Relaxed structures: Fm-3m NbN(100) on Cc Ga2Se3(010)

9 cells of NbN(100) on 2 of Ga2Se3(010), with [013] along [100]; the film is strained by +0.9% and −4.3% in the plane and +0.9% along its normal. The learned potential PET-MAD placed the film on the substrate, for up to three pairs of terminations. DFT then relaxed up to 6 Å on each side of the interface, with the rest of the substrate held and the rest of the film rigid, and the same atoms of each slab alone.

The interface (32 Ga, 54 N, 54 Nb and 48 Se atoms), relaxed in r2SCAN+rVV10:
188
Lattice="-2.1419 6.3271 0 -11.1735 -6.3271 0 0 0 50.4" pbc="T T F"
Se -8.973 -0.99 7.495
Se -2.316 -0.99 7.495
Se -11.057 -4.035 7.647
Se -6.541 2.292 7.647
Ga -7.025 0.073 8.103
Ga -0.367 0.073 8.103
Se -7.882 -4.092 9.48
Se -3.367 2.235 9.48
Ga -9.893 -0.25 9.563
Ga -3.235 -0.25 9.563
Ga -7.713 2.98 9.583
Ga -1.055 2.98 9.583
Se -12.258 -0.918 9.768
Se -5.601 -0.918 9.768
Ga -8.903 -3.163 11.506
Ga -4.388 3.164 11.506
Se -11.131 -4.215 11.597
Se -8.828 -0.834 11.579
Se -2.171 -0.834 11.579
Se -6.615 2.112 11.597
Se -7.808 -4.217 13.44
Se -3.293 2.11 13.44
Ga -5.594 -3.162 13.505
Se -12.123 -0.83 13.46
Se -5.466 -0.83 13.46
Ga -1.078 3.166 13.505
Se -8.963 -0.901 15.322
Se -2.306 -0.901 15.322
Ga -6.62 -0.192 15.398
Ga -2.104 6.135 15.398
Se -11.221 -4.064 15.544
Ga -8.878 -3.356 15.469
Se -6.705 2.263 15.544
Ga -4.362 2.971 15.469
Se -7.724 -3.994 17.406
Se -12.208 -1.053 17.426
Se -5.551 -1.053 17.426
Ga -9.993 0.002 17.362
Ga -3.336 0.002 17.362
Se -3.208 2.333 17.406
Se -11.052 -3.994 19.293
Se -8.879 -1.053 19.273
Se -2.222 -1.053 19.273
Ga -6.665 0.002 19.337
Ga -0.007 0.002 19.337
Se -6.537 2.333 19.293
Se -7.892 -4.064 21.155
Se -3.377 2.263 21.155
Ga -7.691 2.971 21.23
Ga -1.033 2.971 21.23
Ga -9.949 -0.192 21.302
Ga -3.291 -0.192 21.302
Se -12.292 -0.901 21.377
Se -5.635 -0.901 21.377
Ga -8.923 -3.162 23.195
Se -8.794 -0.83 23.239
Se -2.137 -0.83 23.239
Ga -4.407 3.166 23.195
Se -11.137 -4.217 23.259
Se -6.621 2.11 23.259
Se -12.097 -0.834 25.07
Se -3.277 2.01 25.058
Ga -1.128 3.169 25.118
Se -7.828 -4.104 25.17
Ga -5.548 -3.142 25.22
Se -5.473 -0.816 25.179
Se -2.247 -1.128 26.875
Se -9.06 -0.619 26.882
Ga -9.088 -3.057 26.993
Ga -2.11 6.09 26.989
Se -11.287 -4.047 27.123
Ga -6.659 -0.223 27.127
Ga -4.234 2.795 27.175
Se -6.632 2.235 27.288
Se -2.856 1.829 28.919
Se -8.112 -3.679 29.026
Se -5.582 -1.006 29.138
Ga -9.897 0.212 29.08
Ga -3.026 -0.75 29.18
Se -12.302 -0.626 29.163
N -11.5 -3.883 31.365
N -9.138 -1.756 31.442
N -7.065 0.431 31.41
N -4.769 2.488 31.425
Nb -6.882 -1.654 31.646
Nb -2.659 2.442 31.581
Nb -9.265 -3.784 31.665
Nb -11.387 -1.827 31.67
Nb -9.166 0.271 31.662
Nb -4.925 0.356 31.672
N -2.514 0.392 31.738
Nb -0.141 0.404 31.651
Nb -4.602 4.619 31.735
N -2.426 4.569 31.652
N -6.953 -3.831 31.776
N -4.717 -1.754 31.8
N -11.306 0.375 31.757
Nb -6.884 2.464 31.779
Nb -11.326 -3.878 33.615
Nb -9.277 -1.694 33.691
Nb -6.875 0.329 33.672
Nb -4.568 2.509 33.675
N -11.518 -1.773 33.837
N -7.116 -1.752 33.842
N -2.358 2.472 33.841
Nb -2.593 4.57 33.813
N -9.129 -3.838 33.865
Nb -6.856 -3.812 33.896
Nb -4.896 -1.741 33.948
Nb -11.231 0.331 33.914
N -0.138 0.347 33.851
N -9.038 0.413 33.925
N -4.634 0.381 33.872
Nb -2.352 0.351 33.871
N -6.771 2.464 33.862
N -4.831 4.584 33.925
N -11.521 -3.86 35.95
N -9.022 -1.748 35.985
N -7.076 0.36 35.961
N -4.768 2.48 35.98
N -2.248 4.596 36.039
N -7.106 -3.851 36.095
Nb -9.347 -3.818 36.143
Nb -11.228 -1.754 36.106
Nb -6.821 -1.73 36.081
N -4.556 -1.737 36.118
Nb -9.289 0.343 36.096
Nb -0.441 0.345 36.09
N -11.526 0.366 36.098
Nb -4.892 0.369 36.143
N -2.672 0.361 36.065
Nb -7 2.467 36.1
Nb -2.555 2.5 36.113
Nb -4.476 4.59 36.1
Nb -11.358 -3.848 38.264
N -9.14 -3.849 38.265
Nb -6.92 -3.848 38.264
N -11.333 -1.74 38.265
Nb -9.113 -1.739 38.264
N -6.895 -1.74 38.265
Nb -4.675 -1.739 38.264
Nb -11.307 0.37 38.264
N -9.088 0.369 38.265
Nb -6.868 0.37 38.264
N -4.649 0.369 38.265
Nb -2.43 0.37 38.264
N -0.211 0.369 38.265
N -6.843 2.478 38.265
Nb -4.623 2.479 38.264
N -2.405 2.478 38.265
N -4.598 4.587 38.265
Nb -2.378 4.588 38.264
N -11.347 -3.848 40.437
N -6.908 -3.848 40.437
N -9.102 -1.739 40.437
N -4.663 -1.739 40.437
N -11.295 0.37 40.437
N -6.857 0.37 40.437
N -2.418 0.37 40.437
N -4.612 2.479 40.437
N -2.367 4.588 40.437
Nb -9.128 -3.847 40.653
Nb -11.322 -1.738 40.653
Nb -6.883 -1.738 40.653
Nb -9.077 0.371 40.653
Nb -4.638 0.371 40.653
Nb -0.2 0.371 40.653
Nb -6.832 2.48 40.653
Nb -2.393 2.48 40.653
Nb -4.587 4.589 40.653
Nb -11.347 -3.849 42.577
Nb -6.909 -3.849 42.577
Nb -9.102 -1.74 42.577
Nb -4.664 -1.74 42.577
Nb -11.296 0.369 42.577
Nb -6.857 0.369 42.577
Nb -2.418 0.369 42.577
Nb -4.612 2.478 42.577
Nb -2.367 4.587 42.577
N -9.127 -3.849 42.874
N -11.321 -1.74 42.874
N -6.882 -1.74 42.874
N -9.076 0.369 42.874
N -4.637 0.369 42.874
N -0.199 0.369 42.874
N -6.831 2.478 42.874
N -2.392 2.478 42.874
N -4.586 4.587 42.874

The strained slab of Fm-3m NbN(100) alone (54 N and 54 Nb atoms), relaxed in r2SCAN+rVV10:
108
Lattice="-2.1419 6.3271 0 -11.1735 -6.3271 0 0 0 25.6" pbc="T T F"
N -11.576 -3.761 7.049
N -7.138 -3.761 7.048
N -11.499 0.449 7.028
N -7.061 0.449 7.029
N -2.622 0.449 7.028
N -4.842 2.567 7.048
N -9.278 -1.663 7.057
N -4.839 -1.663 7.057
N -2.543 4.663 7.057
Nb -9.371 -3.771 7.388
Nb -11.48 -1.654 7.39
Nb -7.041 -1.654 7.39
Nb -9.282 0.452 7.382
Nb -4.842 0.452 7.382
Nb -0.403 0.452 7.382
Nb -7.075 2.556 7.388
Nb -2.637 2.557 7.388
Nb -4.745 4.673 7.39
Nb -6.966 -3.763 9.35
Nb -9.491 -1.662 9.348
Nb -5.052 -1.662 9.348
Nb -4.67 2.564 9.35
Nb -2.755 4.665 9.348
Nb -11.405 -3.763 9.35
Nb -11.487 0.446 9.357
Nb -7.048 0.446 9.358
Nb -2.609 0.446 9.358
N -9.187 -3.757 9.507
N -11.704 -1.67 9.505
N -7.266 -1.67 9.505
N -9.268 0.448 9.508
N -4.83 0.447 9.508
N -0.391 0.448 9.508
N -6.891 2.57 9.507
N -2.452 2.57 9.507
N -4.969 4.657 9.505
N -11.445 -3.768 11.609
N -7.007 -3.768 11.609
N -9.49 -1.655 11.604
N -5.051 -1.655 11.604
N -11.426 0.457 11.62
N -6.987 0.457 11.62
N -2.549 0.457 11.62
N -4.71 2.56 11.609
N -2.755 4.672 11.604
Nb -9.207 -3.732 11.799
Nb -11.725 -1.664 11.794
Nb -7.286 -1.664 11.794
Nb -9.195 0.429 11.8
Nb -4.756 0.429 11.799
Nb -0.318 0.429 11.8
Nb -6.91 2.595 11.8
Nb -2.471 2.596 11.799
Nb -4.99 4.663 11.794
Nb -11.594 -3.772 13.912
N -9.375 -3.774 13.913
Nb -7.155 -3.772 13.912
N -11.568 -1.665 13.913
Nb -9.349 -1.663 13.912
N -7.13 -1.665 13.913
Nb -4.91 -1.663 13.912
Nb -11.542 0.446 13.912
N -9.323 0.444 13.913
Nb -7.104 0.446 13.912
N -4.885 0.444 13.913
Nb -2.665 0.446 13.912
N -0.446 0.444 13.913
N -7.078 2.553 13.913
Nb -4.859 2.555 13.912
N -2.64 2.553 13.913
N -4.833 4.662 13.913
Nb -2.614 4.664 13.912
N -11.582 -3.773 16.084
N -7.144 -3.773 16.084
N -9.337 -1.664 16.084
N -4.899 -1.664 16.084
N -11.531 0.445 16.084
N -7.092 0.445 16.084
N -2.654 0.445 16.084
N -4.847 2.554 16.084
N -2.602 4.663 16.084
Nb -9.364 -3.771 16.301
Nb -11.557 -1.662 16.301
Nb -7.119 -1.662 16.301
Nb -9.312 0.447 16.301
Nb -4.874 0.447 16.301
Nb -0.435 0.447 16.301
Nb -7.067 2.556 16.301
Nb -2.629 2.556 16.301
Nb -4.822 4.665 16.301
Nb -11.583 -3.774 18.225
Nb -7.144 -3.774 18.225
Nb -9.337 -1.665 18.225
Nb -4.899 -1.665 18.225
Nb -11.531 0.444 18.225
Nb -7.092 0.444 18.225
Nb -2.654 0.444 18.225
Nb -4.847 2.553 18.225
Nb -2.602 4.662 18.225
N -9.363 -3.773 18.522
N -11.556 -1.664 18.522
N -7.118 -1.664 18.522
N -9.311 0.445 18.522
N -4.873 0.445 18.522
N -0.434 0.445 18.522
N -7.066 2.554 18.522
N -2.628 2.554 18.522
N -4.821 4.663 18.522
